Relaxed structures from a DFT study of cyclo[CCHCHCHCH] adsorbed on Ni/Si-terminated NiSi(010) (axes b < a < c)

They can include metastable forms and reference structures, such as a clean host or a free molecule. Learned potentials proposed many of the starting structures, and made any amorphous part.

A slab (C5H4Ni40Si40), relaxed in rev-vdW-DF2 with the first 32 atoms held:
89
Lattice="11.2008 0 0 -5.6004 10.3126 0 0 0 25" pbc="T T F"
Ni 1.742 0.04 6
Ni 7.342 0.04 6
Si -0.473 0.931 6
Si 5.128 0.931 6
Ni 1.058 2.618 6
Ni 6.659 2.618 6
Si 3.273 3.509 6
Si 8.873 3.509 6
Ni 1.742 5.196 6
Ni 7.343 5.196 6
Si -0.473 6.087 6
Si 5.128 6.087 6
Ni 1.058 7.774 6
Ni 6.659 7.774 6
Si -2.328 8.666 6
Si 3.273 8.666 6
Si 2.328 1.647 7.682
Si 7.928 1.647 7.682
Ni -1.058 2.538 7.682
Ni 4.542 2.538 7.682
Si 0.473 4.225 7.682
Si 6.073 4.225 7.682
Ni -1.742 5.117 7.682
Ni 3.858 5.117 7.682
Si -3.273 6.803 7.682
Si 2.328 6.803 7.682
Ni -1.058 7.695 7.682
Ni 4.542 7.695 7.682
Si 0.473 9.382 7.682
Si 6.073 9.382 7.682
Ni -1.742 10.273 7.682
Ni 3.858 10.273 7.682
Si -0.447 0.936 9.345
Ni 6.64 2.627 9.34
Si 8.829 3.515 9.322
Si -0.462 6.105 9.324
Ni 1.061 7.779 9.332
Ni 6.639 7.782 9.334
Si -2.345 8.688 9.345
Si 3.264 8.673 9.345
Ni 1.756 0.062 9.379
Ni 7.336 0.053 9.386
Si 5.126 0.921 9.357
Ni 1.082 2.634 9.399
Si 3.284 3.526 9.355
Ni 1.759 5.201 9.362
Ni 7.324 5.206 9.365
Si 5.12 6.061 9.375
Si 7.931 1.69 11.05
Ni 4.548 2.527 11.008
Ni -1.097 2.557 10.959
Si 0.4 4.275 10.99
Ni -1.756 5.15 10.961
Si -3.289 6.83 11.015
Si 2.35 6.778 11.029
Ni -1.1 7.696 10.994
Ni 4.532 7.671 11.005
Si 0.453 9.329 11.011
Si 6.048 9.357 11.021
Ni 3.872 10.278 11.003
Si 2.383 1.66 11.09
Si 6.099 4.185 11.087
Ni 3.899 5.087 11.136
Ni -1.706 10.286 11.099
Ni 7.384 0.025 12.459
Ni 1.717 0.06 12.549
Ni 0.976 2.693 12.469
Si -0.397 0.919 12.608
Ni 1.652 5.248 12.551
Ni 7.387 5.267 12.567
Ni 1.049 7.773 12.554
Ni 6.656 7.821 12.593
Si 5.292 0.854 12.687
Ni 6.727 2.671 12.714
Si 3.125 3.523 12.708
Si 8.869 3.544 12.651
Si -0.487 6.072 12.689
Si 5.238 6.086 12.695
Si -2.413 8.632 12.675
Si 3.203 8.6 12.652
C 5.097 2.003 14.133
C 3.922 2.913 14.372
H 3.08 2.345 14.816
C 6.173 2.493 14.899
H 7.104 1.961 15.098
C 4.441 3.949 15.306
C 5.745 3.69 15.602
H 3.837 4.763 15.705
H 6.385 4.282 16.255

A slab (C5H4Ni40Si40), relaxed in rev-vdW-DF2 with the first 32 atoms held:
89
Lattice="11.2008 0 0 -5.6004 10.3126 0 0 0 25" pbc="T T F"
Ni 1.742 0.04 6
Ni 7.342 0.04 6
Si -0.473 0.931 6
Si 5.128 0.931 6
Ni 1.058 2.618 6
Ni 6.659 2.618 6
Si 3.273 3.509 6
Si 8.873 3.509 6
Ni 1.742 5.196 6
Ni 7.343 5.196 6
Si -0.473 6.087 6
Si 5.128 6.087 6
Ni 1.058 7.774 6
Ni 6.659 7.774 6
Si -2.328 8.666 6
Si 3.273 8.666 6
Si 2.328 1.647 7.682
Si 7.928 1.647 7.682
Ni -1.058 2.538 7.682
Ni 4.542 2.538 7.682
Si 0.473 4.225 7.682
Si 6.073 4.225 7.682
Ni -1.742 5.117 7.682
Ni 3.858 5.117 7.682
Si -3.273 6.803 7.682
Si 2.328 6.803 7.682
Ni -1.058 7.695 7.682
Ni 4.542 7.695 7.682
Si 0.473 9.382 7.682
Si 6.073 9.382 7.682
Ni -1.742 10.273 7.682
Ni 3.858 10.273 7.682
Si -0.451 0.916 9.334
Ni 1.058 2.629 9.346
Si 3.259 3.519 9.343
Si 8.866 3.524 9.337
Ni 1.742 5.207 9.345
Si 5.138 6.088 9.333
Ni 1.041 7.783 9.341
Ni 6.654 7.778 9.333
Si -2.348 8.683 9.342
Si 3.252 8.672 9.34
Ni 1.738 0.064 9.405
Ni 7.346 0.058 9.373
Si 5.134 0.951 9.36
Ni 6.674 2.635 9.405
Ni 7.352 5.202 9.366
Si -0.476 6.074 9.363
Ni -1.044 2.519 10.95
Ni 4.512 2.57 11.03
Si 0.481 4.213 11.027
Si 6.042 4.263 11.039
Ni 3.865 5.133 11.008
Si -3.269 6.783 11.036
Si 2.325 6.802 11.014
Ni -1.093 7.694 10.993
Ni 4.519 7.671 10.992
Si 6.054 9.318 11.023
Si 0.422 9.373 11.008
Ni -1.746 10.305 11.036
Ni 3.892 10.264 11.031
Si 2.315 1.714 11.085
Si 8.006 1.659 11.067
Ni -1.711 5.09 11.085
Ni 7.327 0.048 12.508
Ni 1.739 0.061 12.496
Ni 6.689 2.684 12.519
Si 5.241 0.946 12.62
Ni 7.337 5.226 12.591
Ni 1.727 5.265 12.56
Ni 1.041 7.815 12.552
Ni 6.657 7.781 12.584
Si 3.172 8.613 12.618
Si -0.377 0.845 12.676
Ni 1.014 2.717 12.705
Si 8.858 3.509 12.739
Si 3.204 3.554 12.683
Si -0.422 6.121 12.655
Si 5.184 6.052 12.702
Si -2.412 8.636 12.655
C -1.102 2.727 13.969
C 9.945 1.296 14.398
H 8.944 0.856 14.452
C 0.035 3.215 14.676
H 0.33 4.262 14.73
C -0.275 1.078 15.458
C 0.502 2.199 15.588
H 11.052 0.133 15.985
H 1.362 2.315 16.247

A slab (C5H4Ni40Si40), relaxed in rev-vdW-DF2 with the first 32 atoms held:
89
Lattice="11.2008 0 0 -5.6004 10.3126 0 0 0 25" pbc="T T F"
Ni 1.742 0.04 6
Ni 7.342 0.04 6
Si -0.473 0.931 6
Si 5.128 0.931 6
Ni 1.058 2.618 6
Ni 6.659 2.618 6
Si 3.273 3.509 6
Si 8.873 3.509 6
Ni 1.742 5.196 6
Ni 7.343 5.196 6
Si -0.473 6.087 6
Si 5.128 6.087 6
Ni 1.058 7.774 6
Ni 6.659 7.774 6
Si -2.328 8.666 6
Si 3.273 8.666 6
Si 2.328 1.647 7.682
Si 7.928 1.647 7.682
Ni -1.058 2.538 7.682
Ni 4.542 2.538 7.682
Si 0.473 4.225 7.682
Si 6.073 4.225 7.682
Ni -1.742 5.117 7.682
Ni 3.858 5.117 7.682
Si -3.273 6.803 7.682
Si 2.328 6.803 7.682
Ni -1.058 7.695 7.682
Ni 4.542 7.695 7.682
Si 0.473 9.382 7.682
Si 6.073 9.382 7.682
Ni -1.742 10.273 7.682
Ni 3.858 10.273 7.682
Ni 7.374 0.053 9.348
Si 5.178 0.971 9.288
Ni 6.679 2.643 9.35
Si 3.266 3.56 9.347
Si -0.432 6.044 9.333
Ni 6.626 7.777 9.346
Si -2.411 8.662 9.282
Ni 1.711 0.063 9.355
Si -0.492 0.931 9.375
Ni 1.029 2.632 9.353
Si 8.893 3.494 9.378
Ni 1.75 5.212 9.395
Ni 7.338 5.199 9.389
Si 5.107 6.074 9.381
Ni 1.097 7.773 9.386
Si 3.287 8.676 9.354
Ni -1.07 7.678 10.832
Ni -1.742 10.303 10.83
Si 0.386 9.423 10.936
Si 2.335 1.676 10.981
Ni 4.505 2.57 10.972
Si 6.059 4.215 11.033
Ni -1.742 5.098 11.017
Si -3.25 6.844 11.038
Ni 4.537 7.7 11.009
Si 7.937 1.613 11.053
Ni -1.095 2.474 11.122
Si 0.434 4.161 11.061
Si 2.355 6.804 11.121
Si 6.106 9.362 11.071
Ni 3.894 10.252 11.099
Ni 3.911 5.152 11.181
Ni 1.946 0.081 12.516
Ni 7.146 0.106 12.532
Ni 6.589 2.613 12.541
Ni 7.36 5.237 12.514
Ni 0.897 7.856 12.473
Ni 1.049 2.554 12.593
Ni 1.696 5.188 12.568
Si -0.433 6.055 12.626
Si -2.151 8.673 12.587
Si 3.032 8.728 12.62
Si 4.996 0.913 12.659
Si 3.159 3.429 12.681
Si 8.73 3.463 12.677
Ni 6.8 7.881 12.696
Si -0.294 0.699 12.824
Si 5.275 6.105 12.807
C 5.171 7.481 14.064
C 4.106 8.562 14.173
C 4.894 9.873 14.468
C 6.336 7.987 14.755
C -4.996 9.375 14.938
H 3.463 8.325 15.043
H 7.17 7.392 15.131
H 9.986 0.238 15.172
H -4.249 10.003 15.428

A slab (C5H4Ni40Si40), relaxed in rev-vdW-DF2 with the first 32 atoms held:
89
Lattice="11.2008 0 0 -5.6004 10.3126 0 0 0 25" pbc="T T F"
Ni 1.742 0.04 6
Ni 7.342 0.04 6
Si -0.473 0.931 6
Si 5.128 0.931 6
Ni 1.058 2.618 6
Ni 6.659 2.618 6
Si 3.273 3.509 6
Si 8.873 3.509 6
Ni 1.742 5.196 6
Ni 7.343 5.196 6
Si -0.473 6.087 6
Si 5.128 6.087 6
Ni 1.058 7.774 6
Ni 6.659 7.774 6
Si -2.328 8.666 6
Si 3.273 8.666 6
Si 2.328 1.647 7.682
Si 7.928 1.647 7.682
Ni -1.058 2.538 7.682
Ni 4.542 2.538 7.682
Si 0.473 4.225 7.682
Si 6.073 4.225 7.682
Ni -1.742 5.117 7.682
Ni 3.858 5.117 7.682
Si -3.273 6.803 7.682
Si 2.328 6.803 7.682
Ni -1.058 7.695 7.682
Ni 4.542 7.695 7.682
Si 0.473 9.382 7.682
Si 6.073 9.382 7.682
Ni -1.742 10.273 7.682
Ni 3.858 10.273 7.682
Ni 1.764 0.046 9.345
Si -0.451 0.945 9.339
Si 5.138 0.931 9.35
Si 3.243 3.505 9.34
Si 5.167 6.099 9.315
Ni 6.681 7.795 9.346
Si 3.246 8.679 9.314
Ni 7.339 0.054 9.351
Ni 1.051 2.635 9.364
Ni 6.669 2.625 9.388
Si 8.873 3.514 9.357
Ni 1.718 5.203 9.389
Ni 7.356 5.205 9.359
Si -0.488 6.1 9.367
Ni 1.035 7.787 9.357
Si -2.301 8.658 9.383
Ni 3.866 5.132 10.941
Ni 4.543 7.715 10.941
Si 2.336 1.635 11.047
Ni -1.085 2.537 11.044
Ni 4.521 2.526 11.009
Si 6.009 4.234 10.998
Si 2.377 6.85 10.987
Si 0.463 9.363 11.043
Si 6.077 9.384 11.009
Ni -1.72 10.274 11.04
Ni 3.882 10.263 10.975
Si 7.971 1.637 11.056
Si 0.422 4.227 11.072
Ni -1.74 5.119 11.051
Si -3.261 6.804 11.054
Ni -1.078 7.679 11.138
Ni 6.669 2.68 12.515
Ni 7.229 5.246 12.52
Ni 1.808 5.265 12.471
Ni 7.377 0.044 12.562
Ni 1.728 0.066 12.581
Si -0.39 0.888 12.608
Si 5.254 0.919 12.643
Ni 1.068 2.654 12.582
Si 3.204 3.509 12.634
Si 5.102 6.104 12.648
Ni 1.13 7.813 12.563
Ni 6.619 7.811 12.559
Si 8.796 3.569 12.734
Si -0.343 6.064 12.744
Si 3.278 8.621 12.685
Si -2.434 8.665 12.699
C -1.409 4.024 14.252
C -1.169 5.497 14.431
H -2.083 6.121 14.478
C -0.634 3.372 15.188
H -0.556 2.292 15.31
C -0.24 5.599 15.571
C 0.081 4.338 15.989
H 0.133 6.538 15.978
H 0.782 4.086 16.785

A slab (C5H4Ni40Si40), relaxed in rev-vdW-DF2 with the first 32 atoms held:
89
Lattice="11.2008 0 0 -5.6004 10.3126 0 0 0 25" pbc="T T F"
Ni 1.742 0.04 6
Ni 7.342 0.04 6
Si -0.473 0.931 6
Si 5.128 0.931 6
Ni 1.058 2.618 6
Ni 6.659 2.618 6
Si 3.273 3.509 6
Si 8.873 3.509 6
Ni 1.742 5.196 6
Ni 7.343 5.196 6
Si -0.473 6.087 6
Si 5.128 6.087 6
Ni 1.058 7.774 6
Ni 6.659 7.774 6
Si -2.328 8.666 6
Si 3.273 8.666 6
Si 2.328 1.647 7.682
Si 7.928 1.647 7.682
Ni -1.058 2.538 7.682
Ni 4.542 2.538 7.682
Si 0.473 4.225 7.682
Si 6.073 4.225 7.682
Ni -1.742 5.117 7.682
Ni 3.858 5.117 7.682
Si -3.273 6.803 7.682
Si 2.328 6.803 7.682
Ni -1.058 7.695 7.682
Ni 4.542 7.695 7.682
Si 0.473 9.382 7.682
Si 6.073 9.382 7.682
Ni -1.742 10.273 7.682
Ni 3.858 10.273 7.682
Ni 1.765 0.031 9.348
Si 5.148 0.938 9.344
Si -0.461 0.959 9.346
Si 3.228 3.494 9.31
Ni 7.368 5.208 9.347
Si -0.472 6.097 9.341
Si 5.201 6.089 9.289
Ni 1.026 7.789 9.347
Si 3.228 8.702 9.295
Ni 7.33 0.064 9.374
Ni 1.046 2.64 9.367
Ni 6.678 2.651 9.407
Si 8.88 3.516 9.351
Ni 1.719 5.209 9.361
Ni 6.703 7.78 9.397
Si -2.31 8.62 9.385
Ni 3.856 5.13 10.842
Ni 4.528 7.714 10.858
Si 2.367 1.641 11.009
Ni 4.534 2.556 10.963
Ni -1.675 5.107 11.016
Si 2.373 6.845 10.96
Si 0.435 9.309 11.048
Si 6.038 9.405 10.996
Ni -1.733 10.251 11.012
Ni 3.88 10.294 10.996
Si 7.965 1.655 11.067
Ni -1.075 2.585 11.064
Si 0.498 4.25 11.105
Si 6.023 4.337 11.071
Ni -1.094 7.619 11.145
Si -3.377 6.562 11.212
Ni 7.372 0.014 12.513
Ni 1.717 0.086 12.543
Ni 6.596 2.682 12.472
Ni 1.933 5.279 12.532
Ni 6.48 7.783 12.522
Si -2.577 8.62 12.506
Si -0.385 0.943 12.635
Si 5.25 0.898 12.581
Ni 1.12 2.644 12.552
Si 3.255 3.466 12.632
Si 8.671 3.645 12.601
Ni 1.17 7.798 12.573
Si 4.791 6.163 12.693
Si 3.318 8.601 12.667
Si -0.245 6.042 12.783
Ni 6.899 5.236 12.988
C -1.339 5.528 14.218
C -1.965 4.163 14.367
C -2.227 6.455 14.723
H -2.053 7.533 14.766
H -1.379 3.409 14.911
C 7.848 4.457 14.88
C 7.715 5.834 15.064
H 7.177 3.694 15.273
H 6.873 6.334 15.543
